Relaxed surfaces of Hg2Ag3In3Te8 (P-4)

Miller indices refer to the conventional cell with roughly a = 6.5 Å, c = 12.8 Å. A slab's termination, or an adsorbate's site, needn't be the most stable one. Unless it was free, the lattice is the bulk crystal's, which may come from another functional.

A (102) slab (9 Ag, 6 Hg, 9 In and 24 Te atoms), relaxed in r2SCAN+rVV10 with the first 16 atoms held:
48
Lattice="6.4889 0 0 0 18.2673 0 0 0 25.9111" pbc="T T F"
Te 4.861 2.117 11.784
Hg 0 4.437 11.809
Te 4.858 6.756 11.837
Te 4.867 11.34 11.767
Ag 0 13.571 11.809
Te 4.934 15.85 11.805
Ag 0 18.118 11.79
In 0 9.115 11.921
In 3.244 15.722 13.981
In 3.244 2.132 14.093
Te 1.631 4.443 14.128
Ag 3.244 6.719 14.113
Te 1.622 8.939 14.144
Hg 3.244 11.266 14.093
Te 1.555 13.545 14.088
Te 1.628 18.091 14.055
Te 4.908 11.414 6.917
Te 4.753 2.192 7.064
Te 4.656 6.815 7.11
Te 4.845 15.819 7.065
Ag 5.884 4.509 7.885
Hg 5.992 9.1 7.9
Ag 5.96 18.164 7.881
In 6.159 13.613 8.004
In 3.275 2.087 9.325
Ag 3.521 11.333 9.304
Hg 3.308 15.952 9.396
Te 1.622 4.435 9.509
In 3.257 6.739 9.475
Te 1.712 9.125 9.64
Te 1.597 18.166 9.581
Te 1.797 13.522 9.699
Te 5.015 6.833 16.243
Te 5.06 11.271 16.32
Te 4.928 15.771 16.314
Te 4.821 2.105 16.442
In 6.439 4.454 16.456
Ag 0.247 13.566 16.53
Hg 0.186 18.185 16.473
Ag 0.282 9.044 16.588
Hg 2.878 6.599 17.946
In 2.906 11.106 17.953
In 2.724 15.673 17.973
Ag 2.596 2 18.079
Te 1.433 4.365 18.794
Te 1.464 17.916 18.946
Te 1.656 8.919 18.988
Te 1.599 13.375 18.985

A (110) slab (9 Ag, 6 Hg, 9 In and 24 Te atoms), relaxed in r2SCAN+rVV10 with the first 16 atoms held:
48
Lattice="9.1767 0 0 0 12.8557 0 0 0 25.9659" pbc="T T F"
Te 4.59 1.651 11.846
Te 9.175 1.651 11.826
Ag 6.883 3.242 11.836
In 2.294 3.371 11.836
Te 4.541 8.029 11.788
In 6.883 9.484 11.836
Ag 2.294 9.614 11.836
Te 0.047 8.029 11.883
Hg 0 0 14.13
In 4.588 0 14.13
Te 6.93 4.827 14.083
Ag 0 6.428 14.13
Hg 4.588 6.428 14.13
Te 2.304 11.204 14.128
Te 6.873 11.204 14.132
Te 2.247 4.827 14.178
Te 4.634 8.045 6.808
Te 4.622 1.577 6.988
Te 9.144 7.858 7.083
Te 9.146 1.489 7.217
In 2.326 9.016 7.796
Ag 6.871 9.127 7.9
Ag 2.323 2.74 7.961
In 6.846 2.855 8.012
Ag 4.511 6.827 9.262
Hg 4.555 0.207 9.386
Hg 9.141 6.402 9.527
In 0.02 12.81 9.547
Te 2.389 4.935 9.564
Te 2.351 11.224 9.574
Te 6.841 11.262 9.611
Te 6.684 4.99 9.67
Te 4.438 1.746 16.326
Te 0.091 1.769 16.362
In 6.833 3.361 16.43
Te 9.073 8.078 16.375
In 2.32 9.407 16.413
Te 4.721 8.053 16.475
Ag 6.911 9.851 16.634
Ag 2.359 3.788 16.705
In 9.023 12.386 17.945
Ag 4.356 5.82 18.034
Hg 4.694 12.451 18.024
Hg 0.127 5.9 18.16
Te 2.238 11.145 18.714
Te 6.794 4.709 18.788
Te 6.862 11.175 19.099
Te 2.259 4.645 19.249

A (101) slab (6 Ag, 4 Hg, 6 In and 16 Te atoms), relaxed in r2SCAN+rVV10 with the first 13 atoms held:
32
Lattice="6.4889 0 0 0 14.4005 0 0 0 25.9604" pbc="T T F"
Te 4.858 13.684 10.823
Hg 3.244 4.276 11.532
Hg 0 11.477 11.532
Te 4.861 9.268 12.244
Te 1.622 2.086 12.319
Ag 0 7.12 12.968
Ag 3.244 14.371 12.993
Te 4.934 4.974 13.702
Te 1.631 12.217 13.729
Ag 0 2.814 14.428
In 3.244 10.015 14.428
Te 4.867 0.685 15.095
Te 1.628 7.813 15.125
Te 1.313 0.462 7.815
Te 4.993 8.546 7.902
Ag 3.138 2.242 8.413
Ag 6.038 6.422 9.102
Te 1.197 10.548 9.125
Te 5.035 3.807 9.298
In 2.671 12.895 9.282
In 3.213 8.603 9.941
In 0.029 1.589 10.104
Te 1.644 6.476 10.819
In 3.25 5.469 15.864
In 6.361 12.84 15.932
Te 1.836 3.201 16.558
Te 4.595 10.785 16.745
Hg 5.944 8.312 16.758
Hg 2.938 0.249 16.896
Ag 6.31 4.683 17.317
Te 4.543 6.433 18.176
Te 1.155 13.333 18.317

A (221) slab (15 Ag, 10 Hg, 15 In and 40 Te atoms), relaxed in r2SCAN+rVV10 with the first 29 atoms held:
80
Lattice="9.1767 0 0 4.5884 26.1176 0 0 0 25.415" pbc="T T F"
Te 2.247 3.131 10.645
Hg 4.588 4.716 10.88
Ag 9.177 4.716 10.88
Te 4.541 19.359 11.114
Te 9.224 19.342 11.208
In 6.883 20.783 11.417
Ag 11.471 20.911 11.439
Te 2.304 9.418 11.717
Te 6.873 9.418 11.721
In 4.588 11.044 12.009
Hg 9.177 11.044 12.009
Te 4.59 25.726 12.309
Te 9.175 25.73 12.289
Ag 2.294 1.176 12.579
In 6.883 1.304 12.601
Te 6.93 15.804 12.81
Te 11.423 15.787 12.904
Hg 4.588 17.371 13.138
Ag 9.177 17.371 13.138
Te 9.129 5.897 13.373
Te 4.636 5.88 13.466
In 2.294 7.322 13.675
Ag 6.883 7.449 13.698
Te 6.873 22.073 13.979
Te 11.481 22.074 13.976
In 4.588 23.699 14.268
Hg 9.177 23.699 14.268
Te 4.586 12.268 14.548
Te 9.179 12.264 14.567
Te 2.261 10.104 6.919
Te 6.9 10.072 7.237
Te 9.178 0.146 7.623
Te 4.578 0.065 7.732
Te 6.881 16.421 7.781
Hg 4.447 11.221 8.098
In 9.279 11.172 8.19
Te 11.531 16.503 8.278
In 2.262 1.213 8.709
Ag 6.892 1.196 8.671
Te 4.487 6.595 8.776
Te 9.241 6.633 8.909
Ag 2.28 8.3 9.134
Hg 8.971 17.526 9.094
In 6.855 7.943 9.228
Ag 4.819 17.417 9.203
Te 11.449 22.656 9.299
Te 6.889 22.789 9.448
Hg 4.442 24.33 9.702
In 9.273 24.274 9.813
Te 4.698 13.113 10.097
Te 9.059 13.162 10.095
Ag 6.797 15.145 10.159
In 11.498 14.694 10.331
Te 6.937 3.145 10.549
In 6.898 13.824 14.742
Te 2.484 2.516 15.026
Ag 11.446 13.932 14.963
Te 6.801 2.435 15.138
In 11.412 19.565 15.207
Ag 6.685 19.652 15.166
Hg 9.203 3.899 15.464
Ag 4.668 4.213 15.715
Te 9.026 18.411 15.834
Hg 4.793 9.475 15.881
Te 4.51 18.265 15.94
Te 2.168 8.883 16.07
In 2.389 0.091 16.235
Te 7.388 8.859 16.159
Ag 11.46 26.092 16.282
Ag 4.267 15.563 16.482
Te 4.651 24.77 16.839
Hg 9.264 15.81 16.925
Te 9.178 24.704 16.907
Ag 2.485 6.448 17.297
In 6.996 6.392 17.378
Te 6.742 14.701 17.367
In 9.7 11.549 17.475
Te 11.376 14.335 17.746
Te 9.346 5.075 18.004
Te 4.714 5.208 18.255

A (111) slab (9 Ag, 6 Hg, 9 In and 24 Te atoms), relaxed in r2SCAN+rVV10 with the first 16 atoms held:
48
Lattice="9.1767 0 0 4.5884 13.65 0 0 0 26.8183" pbc="T T F"
Te 4.59 11.346 11.54
Te 9.175 11.353 11.521
Ag 6.883 12.847 12.065
In 11.471 12.969 12.109
Te 6.873 7.467 12.583
Te 11.481 7.468 12.579
In 4.588 9.023 13.136
Hg 9.177 9.023 13.136
Te 9.129 3.722 13.63
Te 4.636 3.69 13.719
In 2.294 5.077 14.164
Ag 6.883 5.198 14.207
Te 6.93 13.585 14.714
Te 11.423 13.553 14.804
Ag 4.588 1.427 15.297
Hg 9.177 1.427 15.297
Te 4.607 12.723 7.146
Te 9.179 12.674 7.226
Te 11.417 8.804 8.069
Te 6.864 8.993 8.216
Ag 11.503 13.616 8.342
In 6.856 13.605 8.439
Hg 4.399 10.398 8.775
In 9.251 10.356 8.833
Te 4.594 5.303 9.096
Te 9.22 5.287 9.167
In 6.921 6.677 9.808
Ag 2.318 6.712 9.884
Te 6.963 1.591 10.498
Te 2.275 1.584 10.626
Hg 4.639 3.231 10.892
Ag 9.189 3.21 10.895
Te 9.249 9.737 15.849
Te 4.587 9.624 15.875
In 6.903 11.229 16.169
Ag 11.522 11.329 16.483
Hg 4.708 6.592 16.742
Te 11.235 6.183 16.782
Te 7.327 6.06 16.946
Ag 2.009 3.551 17.402
In 6.867 3.4 17.509
Te 4.405 2.303 18.056
Ag 4.313 12.824 18.115
Te 9.111 1.948 18.169
Hg 9.291 13.27 18.616
In 9.071 9.489 18.923
Te 6.833 11.85 18.914
Te 11.333 11.612 19.293

A (211) slab (12 Ag, 8 Hg, 12 In and 32 Te atoms), relaxed in r2SCAN+rVV10 with the first 24 atoms held:
64
Lattice="14.4005 0 0 5.8479 13.2791 0 0 0 25.3703" pbc="T T F"
Ag 11.506 6.031 10.732
Ag 7.28 12.648 10.745
Te 15.14 2.047 11.11
Te 10.792 8.658 11.12
Hg 7.2 4.756 11.446
Hg 17.324 11.396 11.446
Te 10.736 0.831 11.795
Te 6.502 7.475 11.86
In 12.853 10.194 12.119
In 3.01 3.431 12.188
Te 16.609 6.167 12.509
Te 12.315 12.875 12.477
In 12.939 2.229 12.861
Ag 8.662 8.869 12.861
Te 12.193 4.926 13.201
Te 7.964 11.522 13.158
Ag 8.582 0.977 13.563
Ag 4.356 7.594 13.575
Te 18.064 10.272 13.941
Te 7.868 3.604 13.951
Hg 14.401 6.342 14.277
Hg 10.124 12.981 14.277
Te 13.66 9.056 14.626
Te 3.578 2.421 14.691
Te 12.224 1.594 7.512
Te 7.688 8.657 7.456
In 17.344 11.866 7.581
Te 7.77 0.656 7.942
Te 3.493 7.4 8.065
Ag 8.52 6.341 8.295
Ag 14.662 11.667 8.731
Te 13.536 6.074 8.76
Te 9.217 12.833 8.778
Hg 13.662 3.379 9.036
In 9.966 1.811 9.112
Ag 4.375 5.157 9.109
Hg 9.368 10.191 9.186
In 5.711 8.589 9.416
Te 5.07 11.321 9.694
Ag 5.803 0.183 9.82
Te 9.469 4.462 9.833
In 15.838 7.039 9.919
Te 5.13 3.037 10.447
Te 15.155 9.792 10.541
In 9.89 5.19 14.922
In 5.964 11.6 15.063
Te 13.735 1.172 15.387
Te 9.398 7.863 15.441
Ag 15.648 3.164 15.814
In 15.946 10.241 15.771
Ag 5.905 3.378 15.86
Te 5.083 6.191 15.941
Ag 11.304 9.839 15.872
Te 15.232 12.98 15.933
Hg 11.275 1.681 16.476
Hg 6.737 8.305 16.516
In 6.895 0.513 16.854
Te 14.808 5.433 16.953
Te 10.536 12.179 17.023
In 17.096 6.938 17.059
Te 6.828 10.806 17.539
Te 10.034 3.843 17.616
Te 7.427 2.968 18.171
Te 16.76 9.377 18.229

A (103) slab (9 Ag, 6 Hg, 9 In and 24 Te atoms), relaxed in r2SCAN+rVV10 with the first 22 atoms held:
48
Lattice="6.4889 0 0 0 23.3286 0 0 0 26.9155" pbc="T T F"
Te 1.555 8.485 11.218
Te 4.858 20.182 11.257
In 3.244 10.641 11.538
In 0 22.479 11.801
Te 4.867 1.362 12.085
Te 1.628 12.95 12.075
Ag 0 3.542 12.564
In 3.244 15.207 12.564
Te 4.934 5.778 13.006
Te 1.631 17.466 13.051
Ag 0 8.005 13.434
Ag 3.244 19.7 13.481
Te 4.861 10.229 13.872
Te 1.622 21.872 13.947
Hg 3.244 0.835 14.352
Hg 0 12.499 14.352
Te 1.555 3.071 14.794
Te 4.858 14.767 14.833
In 3.244 5.227 15.114
In 0 17.064 15.377
Te 1.628 7.535 15.651
Te 4.867 19.276 15.661
Te 4.769 2.348 7.565
Te 4.735 6.741 8.335
Hg 0.094 0.676 8.496
In 6.025 4.436 8.921
Te 4.635 11.217 9.272
Ag 5.918 8.855 9.573
Te 1.853 22.422 9.646
Ag 3.173 1.552 9.807
Te 4.569 15.62 10.175
Te 1.746 3.904 10.441
Ag 5.883 13.253 10.521
Hg 3.3 6.348 10.732
Hg 5.884 17.696 11.324
In 2.713 9.992 15.545
Ag 0.398 21.161 16.288
Ag 2.661 14.265 16.363
Te 4.598 0.179 16.846
Te 1.326 11.937 16.813
Ag 0.19 3.056 17.18
Hg 2.868 18.53 17.342
In 3.204 2.602 17.525
Te 4.669 4.904 17.572
Te 1.339 16.267 17.67
In 2.193 22.683 17.984
Te 1.223 20.332 18.821
Te 1.3 1.649 19.322

A (103) slab (15 Ag, 10 Hg, 15 In and 40 Te atoms), relaxed in r2SCAN+rVV10 with the first 22 atoms held:
80
Lattice="6.4889 0 0 0 23.3286 0 0 0 34.0672" pbc="T T F"
Te 1.555 3.071 14.794
Te 4.858 14.767 14.833
In 3.244 5.227 15.114
In 0 17.064 15.377
Te 1.628 7.535 15.651
Te 4.867 19.276 15.661
In 3.244 9.792 16.14
Ag 0 21.456 16.14
Te 4.934 0.363 16.581
Te 1.631 12.051 16.627
Ag 0 2.59 17.01
Ag 3.244 14.286 17.057
Te 4.861 4.814 17.448
Te 1.622 16.457 17.523
Hg 0 7.084 17.928
Hg 3.244 18.749 17.928
Te 4.858 9.353 18.408
Te 1.555 20.985 18.369
In 3.244 23.14 18.69
In 0 11.65 18.953
Te 1.628 2.12 19.227
Te 4.867 13.862 19.237
Te 4.777 2.417 7.563
Te 4.802 6.813 8.393
Hg 0.079 0.719 8.51
In 6.057 4.464 8.933
Te 4.736 11.297 9.269
Te 1.895 22.467 9.564
Ag 5.974 8.914 9.657
Ag 3.325 1.512 9.869
Te 4.65 15.786 10.236
Te 1.802 3.894 10.39
Ag 5.885 13.385 10.557
Hg 3.239 6.345 10.683
Te 4.816 20.357 10.949
Te 1.569 8.504 11.34
In 3.255 10.691 11.445
Hg 5.946 17.932 11.418
In 0.134 22.324 11.807
Te 5.015 1.308 12.098
Te 1.637 12.978 12.106
Ag 0.054 3.57 12.496
In 3.23 15.283 12.527
Te 4.914 5.762 12.995
Te 1.682 17.577 13.143
Ag 3.497 19.84 13.285
Ag 6.415 7.989 13.479
Te 4.828 10.234 13.879
Te 1.711 21.832 14.045
Hg 3.275 0.828 14.224
Hg 6.438 12.505 14.279
In 3.229 4.374 19.671
Ag 6.414 16.121 19.681
Te 5.114 18.486 20.108
Te 1.575 6.598 20.27
Ag 3.173 8.892 20.566
Ag 0.479 20.547 20.852
Te 4.892 22.635 20.988
Te 1.409 10.927 21.266
Hg 3.332 12.911 21.272
Hg 0.125 1.609 21.571
Te 1.941 15.598 21.787
Te 4.763 3.799 21.968
In 3.487 18.005 22.24
In 6.37 6.051 22.51
In 2.622 22.224 22.53
Te 4.861 8.414 22.752
Te 1.569 19.804 23.275
Ag 2.562 3.301 23.532
Ag 0.167 10.358 23.695
Te 4.633 12.573 23.873
Te 1.38 0.891 23.962
Ag 0.293 15.636 23.988
Hg 2.809 7.67 24.389
In 3.298 15.124 24.362
Te 4.826 17.384 24.693
Te 1.312 5.385 24.785
In 2.276 11.867 25.176
Te 1.362 9.49 26.031
Te 1.39 14.249 26.238

A (321) slab (18 Ag, 12 Hg, 18 In and 48 Te atoms), relaxed in r2SCAN+rVV10 with the first 36 atoms held:
96
Lattice="15.795 0 0 2.466 19.2281 0 0 0 24.9312" pbc="T T F"
Te 13.146 8.554 10.543
Te 5.229 8.507 10.602
Ag 16.955 17.228 10.772
Ag 9.103 17.26 10.765
Te 3.787 16.316 11.007
Te 11.699 16.389 11.027
Ag 5.232 5.816 11.214
In 13.129 5.816 11.214
Te 7.84 4.933 11.382
Te 15.8 4.942 11.427
In 11.874 13.706 11.638
In 3.721 13.528 11.682
Te 14.42 12.665 11.845
Te 6.455 12.682 11.879
Hg 7.897 2.19 12.105
Hg 15.795 2.19 12.105
Te 2.683 1.301 12.326
Te 10.561 1.253 12.384
Ag 14.435 10.006 12.547
Ag 6.492 9.975 12.555
Te 1.235 9.136 12.81
Te 9.118 9.063 12.789
In 5.132 17.791 12.996
Ag 13.029 17.791 12.996
Te 7.803 16.917 13.209
Te 15.637 16.907 13.165
In 1.411 6.453 13.42
In 9.052 6.275 13.464
Te 3.956 5.412 13.627
Te 11.786 5.428 13.662
Hg 7.798 14.165 13.888
Hg 15.695 14.165 13.888
Te 10.48 13.276 14.108
Te 2.564 13.228 14.167
Ag 11.823 2.721 14.337
Ag 3.972 2.753 14.329
Te 14.663 11.412 7.019
Te 6.872 11.631 7.299
Te 10.973 0.269 7.76
Te 2.587 0.346 7.869
Te 9.339 7.922 8.014
Te 1.5 7.775 8.167
Ag 12.479 12.048 8.32
In 0.553 2.559 8.399
Ag 4.493 11.977 8.353
In 14.997 9.176 8.506
Te 8.044 15.898 8.502
Ag 8.554 0.693 8.618
In 7.038 9.232 8.717
Te 15.965 15.663 8.723
Te 4.158 4.462 9.019
Te 12.098 4.411 9.056
Hg 5.695 17.155 9.081
Ag 1.548 5.17 9.155
Ag 15.174 13.082 9.2
Hg 13.71 17.062 9.157
In 7.71 13.333 9.421
Ag 9.704 5.654 9.544
Te 2.26 12.242 9.683
In 3.984 1.846 9.755
Te 10.329 12.149 9.847
In 11.889 1.73 9.979
Te 14.56 0.735 10.055
Te 6.485 0.703 10.201
Hg 10.338 9.236 10.241
Hg 2.496 9.441 10.269
Te 14.403 1.655 14.525
Te 6.555 1.806 14.598
In 10.425 10.538 14.834
Te 4.922 9.716 14.862
Te 13.136 9.787 15.021
Ag 2.169 10.626 15.045
Hg 5.74 7.067 15.054
Hg 13.56 7.059 15.051
In 17.02 18.032 15.284
In 9.181 18.33 15.349
Ag 4.39 14.796 15.451
Ag 12.316 14.765 15.53
Te 3.977 17.53 15.544
Te 11.819 17.455 15.478
In 0.418 3.261 15.785
Ag 8.454 3.264 15.819
Te 8.075 6.012 16.029
Te 15.964 6.066 15.997
In 6.841 11.207 16.141
In 15.143 11.332 16.462
Te 6.73 13.918 16.497
Te 14.71 14.022 16.556
Hg 11.19 0.11 16.764
Te 10.836 2.761 16.939
Hg 3.549 0.277 16.98
Te 2.808 2.853 16.996
Te 9.081 9.989 17.146
Te 16.911 9.564 17.32
Te 7.751 17.603 17.597
Te 15.639 17.623 17.595

A (001) slab (3 Ag, 2 Hg, 3 In and 8 Te atoms), relaxed in r2SCAN+rVV10 with the first 6 atoms held:
16
Lattice="6.4889 0 0 0 6.4889 0 0 0 27.2557" pbc="T T F"
Te 4.934 1.622 12.027
Te 1.555 4.867 12.027
Ag 0 0 13.628
Hg 3.244 3.244 13.628
Te 1.622 1.555 15.229
Te 4.867 4.934 15.229
Hg 0 0 8.65
Te 1.91 1.809 8.769
Te 4.579 4.68 8.769
Ag 0 3.244 10.298
In 3.244 0 10.504
In 0 3.244 16.788
Ag 3.244 0 16.992
In 3.244 3.244 17.224
Te 5.016 1.604 18.543
Te 1.473 4.885 18.543

A (321) slab (18 Ag, 12 Hg, 18 In and 48 Te atoms), relaxed in r2SCAN+rVV10 with the first 36 atoms held:
96
Lattice="15.795 0 0 2.466 19.2281 0 0 0 25.1017" pbc="T T F"
Te 13.146 8.554 10.543
Te 5.229 8.507 10.602
Ag 16.955 17.228 10.772
Ag 9.103 17.26 10.765
Te 3.787 16.316 11.007
Te 11.699 16.389 11.027
Ag 5.232 5.816 11.214
In 13.129 5.816 11.214
Te 7.84 4.933 11.382
Te 15.8 4.942 11.427
In 11.874 13.706 11.638
In 3.721 13.528 11.682
Te 14.42 12.665 11.845
Te 6.455 12.682 11.879
Hg 7.897 2.19 12.105
Hg 15.795 2.19 12.105
Te 2.683 1.301 12.326
Te 10.561 1.253 12.384
Ag 14.435 10.006 12.547
Ag 6.492 9.975 12.555
Te 1.235 9.136 12.81
Te 9.118 9.063 12.789
In 5.132 17.791 12.996
Ag 13.029 17.791 12.996
Te 7.803 16.917 13.209
Te 15.637 16.907 13.165
In 1.411 6.453 13.42
In 9.052 6.275 13.464
Te 3.956 5.412 13.627
Te 11.786 5.428 13.662
Hg 7.798 14.165 13.888
Hg 15.695 14.165 13.888
Te 10.48 13.276 14.108
Te 2.564 13.228 14.167
Ag 11.823 2.721 14.337
Ag 3.972 2.753 14.329
Te 14.734 11.451 7.133
Te 6.572 11.687 7.349
Te 11.028 0.154 7.805
Te 2.587 0.337 7.874
Te 9.269 7.959 8.062
Te 1.561 7.8 8.257
In 0.592 2.553 8.423
Ag 12.508 12.021 8.375
Te 8.051 15.884 8.521
Ag 8.593 0.587 8.621
In 15.066 9.194 8.568
In 6.978 9.363 8.7
Te 16.063 15.584 8.76
Te 4.17 4.449 9.023
Te 12.074 4.405 9.065
Hg 5.707 17.135 9.08
Ag 1.57 5.179 9.174
Hg 13.785 16.941 9.226
In 7.574 13.295 9.336
Ag 15.673 12.909 9.367
Ag 9.69 5.679 9.537
Te 2.638 12.289 9.455
In 3.999 1.83 9.751
Te 10.3 12.222 9.811
In 11.892 1.716 9.974
Te 14.569 0.731 10.062
Hg 10.381 9.38 10.149
Te 6.509 0.703 10.186
Hg 2.562 9.621 10.285
Te 14.416 1.641 14.531
Te 6.57 1.736 14.6
In 10.487 10.542 14.748
Te 4.94 9.785 14.904
Hg 5.678 7.149 15.035
Ag 2.131 10.622 15.046
Hg 13.576 7.015 15.07
Te 13.157 9.746 15.05
In 17.053 18.008 15.268
In 9.282 18.24 15.318
Ag 4.369 14.824 15.437
Ag 12.277 14.895 15.47
Te 4.004 17.56 15.555
Te 11.95 17.586 15.563
Ag 8.819 2.528 15.774
In 0.443 3.239 15.785
Te 7.817 5.57 15.875
Te 15.984 6.043 16.007
In 6.802 11.361 16.155
In 15.156 11.34 16.468
Te 14.638 13.999 16.532
Te 6.731 14.051 16.53
Ag 8.635 7.933 16.64
Hg 3.64 0.299 16.992
Te 2.835 2.856 17.006
Te 11.059 3.026 17.055
Hg 11.791 0.487 17.162
Te 16.909 9.571 17.348
Te 9.215 10.411 17.254
Te 15.725 17.546 17.628
Te 7.8 17.588 17.579

A (320) slab (18 Ag, 12 Hg, 18 In and 48 Te atoms), relaxed in r2SCAN+rVV10 with the first 36 atoms held:
96
Lattice="12.8557 0 0 0 23.3962 0 0 0 25.2579" pbc="T T F"
Te 8.029 7.593 10.841
Te 1.651 7.653 10.794
Te 11.204 19.338 10.799
Te 4.827 19.384 10.859
Ag 3.242 9.898 11.253
In 9.484 9.898 11.253
Hg 0 21.596 11.253
Ag 6.428 21.596 11.253
Te 4.827 0.413 11.647
Te 11.204 0.459 11.707
Te 1.651 12.144 11.712
Te 8.029 12.204 11.666
In 0 2.7 12.153
Hg 6.428 2.7 12.153
In 3.371 14.398 12.153
Ag 9.614 14.398 12.153
Te 11.204 4.94 12.599
Te 8.029 16.591 12.64
Te 1.651 16.651 12.594
Te 4.827 4.986 12.659
Hg 0 7.199 13.053
Ag 6.428 7.199 13.053
Ag 3.242 18.897 13.053
In 9.484 18.897 13.053
Te 4.827 9.411 13.447
Te 11.204 9.458 13.507
Te 1.651 21.143 13.512
Te 8.029 21.202 13.466
In 3.371 0 13.953
Ag 9.614 0 13.953
In 0 11.698 13.953
Hg 6.428 11.698 13.953
Te 8.029 2.194 14.44
Te 1.651 2.253 14.393
Te 11.204 13.938 14.399
Te 4.827 13.985 14.459
Te 11.496 1.025 7.299
Te 8.458 12.601 7.264
Te 10.87 6.167 7.61
Hg 11.577 3.595 7.87
Te 7.757 17.541 7.972
Te 1.357 17.738 7.992
Te 4.583 5.925 8.075
In 8.804 15.055 8.135
Ag 6.483 4.298 8.816
Te 10.97 10.325 8.822
Te 4.397 10.508 8.801
Ag 3.202 16.071 8.826
Te 7.771 22.011 8.842
Te 1.3 22.153 8.781
Ag 9.032 19.654 9.143
In 12.25 7.847 9.25
Ag 6.596 12.057 9.222
In 9.578 0.607 9.251
Hg 5.767 8.267 9.295
In 2.683 19.868 9.271
Te 1.384 3.204 9.784
Te 11.162 14.923 9.844
Te 4.982 14.485 9.901
Hg 12.332 12.418 10.008
Ag 2.622 0.745 10.085
Te 8.385 3.054 10.094
Ag 9.802 5.496 10.136
In 3.233 5.218 10.377
Hg 6.284 16.967 10.358
In 12.848 17.097 10.363
Ag 3.535 4.378 14.876
In 9.55 4.488 14.884
Hg 0.176 16.074 15.003
Te 1.918 6.954 15.094
Ag 6.835 15.971 15.064
Te 11.384 18.471 15.115
Ag 9.01 9.128 15.172
Te 4.998 18.256 15.18
Hg 5.863 20.908 15.222
Te 7.884 6.631 15.469
Ag 5.566 2.292 15.751
In 3.404 9.427 15.816
In 0.025 20.854 15.831
Hg 12.289 1.471 15.973
Ag 2.65 13.612 16.041
In 8.993 13.464 16.126
Te 1.326 11.23 16.357
Ag 9.495 17.187 16.426
Te 10.871 22.66 16.415
Te 4.639 23.103 16.372
Te 7.7 11.101 16.464
In 1.352 4.829 16.739
In 2.776 18.136 16.775
Hg 5.394 6.358 16.986
Te 11.564 3.98 17.09
Te 1.545 15.741 17.372
Te 3.994 3.967 17.582
Te 7.885 15.485 17.578
Te 4.908 8.829 18.011
Te 1.646 20.302 17.972
